Relaxed structures: Pm-3n W(110) on P-4m2 CdZnTe2(112) [zincblende (110)]

3 cells of W(110) on 2 of CdZnTe2(112), with [1-11] along [11-1]; the film is strained by +2.5% and +1.6% in the plane and −1.4% along its normal. The learned potential PET-MAD placed the film on the substrate, for up to three pairs of terminations. DFT then relaxed up to 6 Å on each side of the interface, with the rest of the substrate held and the rest of the film rigid, and the same atoms of each slab alone.

The strained slab of Pm-3n W(110) alone (W96), relaxed in r2SCAN+rVV10:
96
Lattice="0 8.9427 0 -12.5314 0 0 0 0 25.92" pbc="T T F"
W -1.696 0.009 6.652
W -4.345 0.693 6.651
W -5.873 2.99 6.652
W -8.523 3.674 6.651
W -10.05 5.97 6.652
W -0.168 6.655 6.652
W -7.283 0.983 7.211
W -2.934 2.698 7.211
W -11.46 3.964 7.211
W -7.111 5.679 7.211
W -3.106 6.945 7.211
W -11.288 8.66 7.211
W -0.425 1.803 8.09
W -9.791 1.879 8.09
W -4.602 4.784 8.09
W -1.436 4.86 8.09
W -8.779 7.764 8.09
W -5.614 7.841 8.09
W -3.018 0.349 9.065
W -5.107 1.84 9.07
W -7.196 3.33 9.065
W -9.284 4.821 9.07
W -11.373 6.311 9.065
W -0.93 7.801 9.07
W -10.853 0.338 9.839
W -7.716 0.362 9.84
W -11.893 3.343 9.84
W -2.499 3.318 9.839
W -6.676 6.299 9.839
W -3.539 6.324 9.84
W -0.923 1.101 10.752
W -9.291 2.579 10.752
W -5.1 4.082 10.752
W -0.937 5.56 10.752
W -9.277 7.063 10.752
W -5.114 8.541 10.752
W -6.68 1.836 11.633
W -3.537 1.845 11.632
W -10.857 4.817 11.633
W -7.714 4.826 11.632
W -11.891 7.807 11.632
W -2.502 7.798 11.633
W -9.288 0.347 12.507
W -11.37 1.842 12.498
W -0.933 3.328 12.507
W -3.016 4.823 12.498
W -5.111 6.309 12.507
W -7.193 7.804 12.498
W -4.589 0.346 13.373
W -1.447 0.356 13.373
W -8.766 3.327 13.373
W -5.624 3.337 13.373
W -9.801 6.318 13.373
W -0.412 6.308 13.373
W -7.198 1.096 14.258
W -3.019 2.587 14.26
W -11.375 4.077 14.258
W -7.196 5.568 14.26
W -3.021 7.058 14.258
W -11.373 8.549 14.26
W -0.418 1.828 15.149
W -9.796 1.851 15.148
W -4.595 4.809 15.149
W -1.442 4.832 15.148
W -8.772 7.79 15.149
W -5.619 7.813 15.148
W -3.016 0.346 16.01
W -5.104 1.84 16.006
W -7.193 3.327 16.01
W -9.281 4.821 16.006
W -11.37 6.308 16.01
W -0.927 7.802 16.006
W -10.873 0.312 16.873
W -7.693 0.387 16.873
W -2.518 3.293 16.873
W -11.87 3.367 16.873
W -6.695 6.274 16.873
W -3.516 6.348 16.873
W -0.952 1.053 17.849
W -9.258 2.629 17.846
W -5.129 4.034 17.849
W -0.903 5.61 17.846
W -9.306 7.014 17.849
W -5.08 8.591 17.846
W -3.58 1.77 18.578
W -6.638 1.907 18.58
W -7.757 4.751 18.578
W -10.816 4.888 18.58
W -11.934 7.732 18.578
W -2.461 7.869 18.58
W -9.272 0.344 19.26
W -11.364 1.832 19.273
W -0.917 3.325 19.26
W -3.01 4.813 19.273
W -5.095 6.305 19.26
W -7.187 7.794 19.273

The interface (Cd20Te40W96Zn20), relaxed in r2SCAN+rVV10:
176
Lattice="0 8.9427 0 -12.5314 0 0 0 0 50.4" pbc="T T F"
Te -10.996 8.486 7.646
Te -4.73 8.486 7.646
Te -11.207 4.248 7.809
Te -4.942 4.248 7.809
Cd -9.852 1.925 8.46
Cd -3.586 1.925 8.46
Zn -9.844 6.335 8.498
Zn -3.578 6.335 8.498
Zn -12.508 4.149 10.09
Zn -6.243 4.149 10.09
Te -7.802 6.304 10.09
Te -1.536 6.304 10.09
Cd -12.444 8.62 10.052
Cd -6.178 8.62 10.052
Te -7.785 1.997 10.288
Te -1.519 1.997 10.288
Te -10.968 4.096 12.274
Te -4.702 4.096 12.274
Zn -9.399 1.951 12.389
Zn -3.133 1.951 12.389
Cd -9.399 6.423 12.389
Cd -3.133 6.423 12.389
Te -10.965 8.753 12.481
Te -4.699 8.753 12.481
Te -7.832 1.897 14.531
Te -1.566 1.897 14.531
Cd -6.266 4.228 14.624
Cd 0 4.228 14.624
Zn -6.266 8.699 14.624
Zn 0 8.699 14.624
Te -7.832 6.558 14.717
Te -1.566 6.558 14.717
Te -10.965 8.645 16.767
Te -4.699 8.645 16.767
Cd -9.399 2.033 16.859
Cd -3.133 2.033 16.859
Zn -9.399 6.504 16.859
Zn -3.133 6.504 16.859
Te -10.965 4.362 16.952
Te -4.699 4.362 16.952
Te -7.832 6.45 19.002
Te -1.566 6.45 19.002
Zn -6.266 4.309 19.095
Zn 0 4.309 19.095
Cd -6.266 8.78 19.095
Cd 0 8.78 19.095
Te -7.832 2.167 19.187
Te -1.566 2.167 19.187
Te -10.965 4.255 21.237
Te -4.699 4.255 21.237
Zn -9.399 2.114 21.33
Zn -3.133 2.114 21.33
Cd -9.399 6.585 21.33
Cd -3.133 6.585 21.33
Te -10.965 8.915 21.423
Te -4.699 8.915 21.423
Te -1.512 2.006 23.396
Te -7.852 2.082 23.517
Te -7.717 6.747 23.532
Zn -6.234 0.008 23.577
Cd -6.237 4.374 23.609
Cd -0.054 4.378 23.573
Te -1.511 6.778 23.619
Zn -12.387 8.857 23.657
Cd -3.36 2.066 25.445
Zn -9.538 6.66 25.373
Zn -3.233 7.02 25.569
Te -10.9 4.448 25.838
Te -4.437 4.634 25.834
Cd -9.46 2.029 25.855
Te -11.077 8.687 25.931
Te -5.014 8.857 25.933
Te -7.95 6.378 27.619
Te -1.502 1.897 27.681
Zn -6.017 4.501 27.929
Te -1.841 6.966 27.951
Te -7.631 2.202 28.176
Zn -10.693 4.593 28.486
Cd -4.113 0.878 28.879
Cd -11.725 7.158 28.852
W -3.733 5.339 29.134
W -11.978 2.432 29.294
W -7.819 8.553 29.268
W -6.167 6.393 29.94
W -1.419 0.1 30.001
W -2.144 3.447 29.955
W -9.328 6.162 30.041
W -10.32 0.474 30.102
W -5.531 3.117 30.125
W -1.666 6.228 30.84
W -9.953 3.353 30.875
W -12.118 4.726 30.915
W -3.782 7.713 30.942
W -5.873 0.245 31.002
W -7.901 1.87 30.961
W -3.204 1.818 31.629
W -0.111 1.756 31.603
W -4.256 4.749 31.626
W -7.373 4.815 31.58
W -11.547 7.792 31.662
W -8.41 7.771 31.698
W -9.98 1.082 32.601
W -5.817 2.561 32.614
W -1.655 4.027 32.575
W -10.018 5.551 32.575
W -5.809 6.987 32.599
W -1.657 8.494 32.563
W -3.211 6.24 33.449
W -0.085 6.29 33.438
W -7.406 0.306 33.502
W -4.231 0.324 33.453
W -11.59 3.264 33.45
W -8.412 3.342 33.467
W -12.093 0.302 34.299
W -1.646 1.799 34.314
W -3.726 3.285 34.313
W -5.815 4.79 34.335
W -7.918 6.267 34.32
W -10.008 7.753 34.313
W -9.477 1.798 35.183
W -6.335 1.808 35.184
W -10.512 4.789 35.184
W -1.123 4.779 35.183
W -5.3 7.76 35.183
W -2.158 7.77 35.184
W -3.729 1.058 36.071
W -12.086 2.548 36.069
W -7.907 4.039 36.071
W -3.732 5.529 36.069
W -12.084 7.02 36.071
W -7.909 8.51 36.069
W -10.513 0.317 36.955
W -1.125 0.307 36.956
W -5.302 3.288 36.956
W -2.159 3.297 36.955
W -9.479 6.269 36.956
W -6.336 6.278 36.955
W -5.82 0.301 37.833
W -7.91 1.783 37.843
W -9.997 3.282 37.833
W -12.087 4.763 37.843
W -1.643 6.263 37.833
W -3.733 7.744 37.843
W -3.222 1.777 38.667
W -0.059 1.839 38.691
W -7.399 4.758 38.667
W -4.236 4.82 38.691
W -11.576 7.739 38.667
W -8.413 7.801 38.691
W -9.998 1.057 39.548
W -5.825 2.523 39.549
W -1.644 4.038 39.548
W -10.002 5.504 39.549
W -5.821 7.019 39.548
W -1.648 8.484 39.549
W -4.254 0.274 40.508
W -8.431 3.255 40.508
W -0.077 6.236 40.508
W -7.375 0.301 40.608
W -11.552 3.282 40.608
W -3.197 6.263 40.608
W -12.097 0.3 41.153
W -1.667 1.773 41.195
W -3.743 3.281 41.153
W -5.845 4.754 41.195
W -7.92 6.262 41.153
W -10.022 7.735 41.195
W -9.439 1.511 41.976
W -1.085 4.492 41.976
W -5.262 7.473 41.976
W -6.082 1.984 42.118
W -10.259 4.965 42.118
W -1.905 7.946 42.118
W -3.677 0.917 42.827
W -7.854 3.898 42.827
W -12.031 6.879 42.827

The strained slab of Pm-3n W(110) alone (W96), relaxed in r2SCAN+rVV10:
96
Lattice="0 8.9427 0 -12.5314 0 0 0 0 26.88" pbc="T T F"
W -12.03 2.445 6.658
W -3.676 5.425 6.658
W -7.853 8.406 6.658
W -10.21 0.565 7.394
W -1.856 3.546 7.394
W -6.033 6.526 7.394
W -1.013 0.064 7.537
W -5.19 3.045 7.537
W -9.367 6.026 7.537
W -5.725 0.311 8.293
W -7.809 1.794 8.33
W -9.902 3.292 8.293
W -11.987 4.775 8.33
W -1.548 6.273 8.293
W -3.632 7.756 8.33
W -3.121 1.792 8.898
W -7.298 4.773 8.898
W -11.475 7.754 8.898
W -12.526 1.777 9.008
W -4.171 4.758 9.008
W -8.349 7.739 9.008
W -9.913 1.06 9.953
W -5.729 2.56 9.969
W -1.558 4.041 9.953
W -9.906 5.541 9.969
W -5.736 7.022 9.953
W -1.551 8.522 9.969
W -7.316 0.308 10.841
W -4.148 0.363 10.809
W -11.493 3.289 10.841
W -8.325 3.344 10.809
W -12.502 6.324 10.809
W -3.139 6.27 10.841
W -11.994 0.318 11.69
W -1.562 1.812 11.696
W -3.639 3.299 11.69
W -5.739 4.793 11.696
W -7.816 6.279 11.69
W -9.916 7.774 11.696
W -9.381 1.813 12.554
W -6.239 1.823 12.554
W -10.416 4.804 12.554
W -1.027 4.794 12.554
W -5.204 7.775 12.554
W -2.062 7.785 12.554
W -3.634 1.073 13.441
W -11.99 2.563 13.439
W -7.811 4.054 13.441
W -3.636 5.544 13.439
W -11.988 7.035 13.441
W -7.813 8.525 13.439
W -10.418 0.332 14.325
W -1.029 0.323 14.326
W -5.206 3.304 14.326
W -2.063 3.313 14.325
W -9.383 6.285 14.326
W -6.24 6.294 14.325
W -5.724 0.316 15.203
W -7.815 1.798 15.214
W -9.901 3.297 15.203
W -11.992 4.779 15.214
W -1.547 6.278 15.203
W -3.638 7.76 15.214
W -3.126 1.793 16.037
W -7.303 4.774 16.037
W -11.48 7.755 16.037
W -12.495 1.855 16.062
W -4.14 4.835 16.062
W -8.318 7.816 16.062
W -9.902 1.073 16.918
W -5.729 2.538 16.92
W -1.548 4.054 16.918
W -9.906 5.519 16.92
W -5.725 7.035 16.918
W -1.552 8.5 16.92
W -4.158 0.289 17.878
W -8.335 3.27 17.878
W -12.512 6.251 17.878
W -7.279 0.317 17.979
W -11.456 3.298 17.979
W -3.102 6.278 17.979
W -12.001 0.316 18.524
W -3.647 3.297 18.524
W -7.824 6.277 18.524
W -1.572 1.788 18.565
W -5.749 4.769 18.565
W -9.926 7.75 18.565
W -9.343 1.526 19.346
W -0.989 4.507 19.346
W -5.166 7.488 19.346
W -5.987 2 19.488
W -10.164 4.98 19.488
W -1.81 7.961 19.488
W -3.582 0.932 20.197
W -7.759 3.913 20.197
W -11.936 6.894 20.197
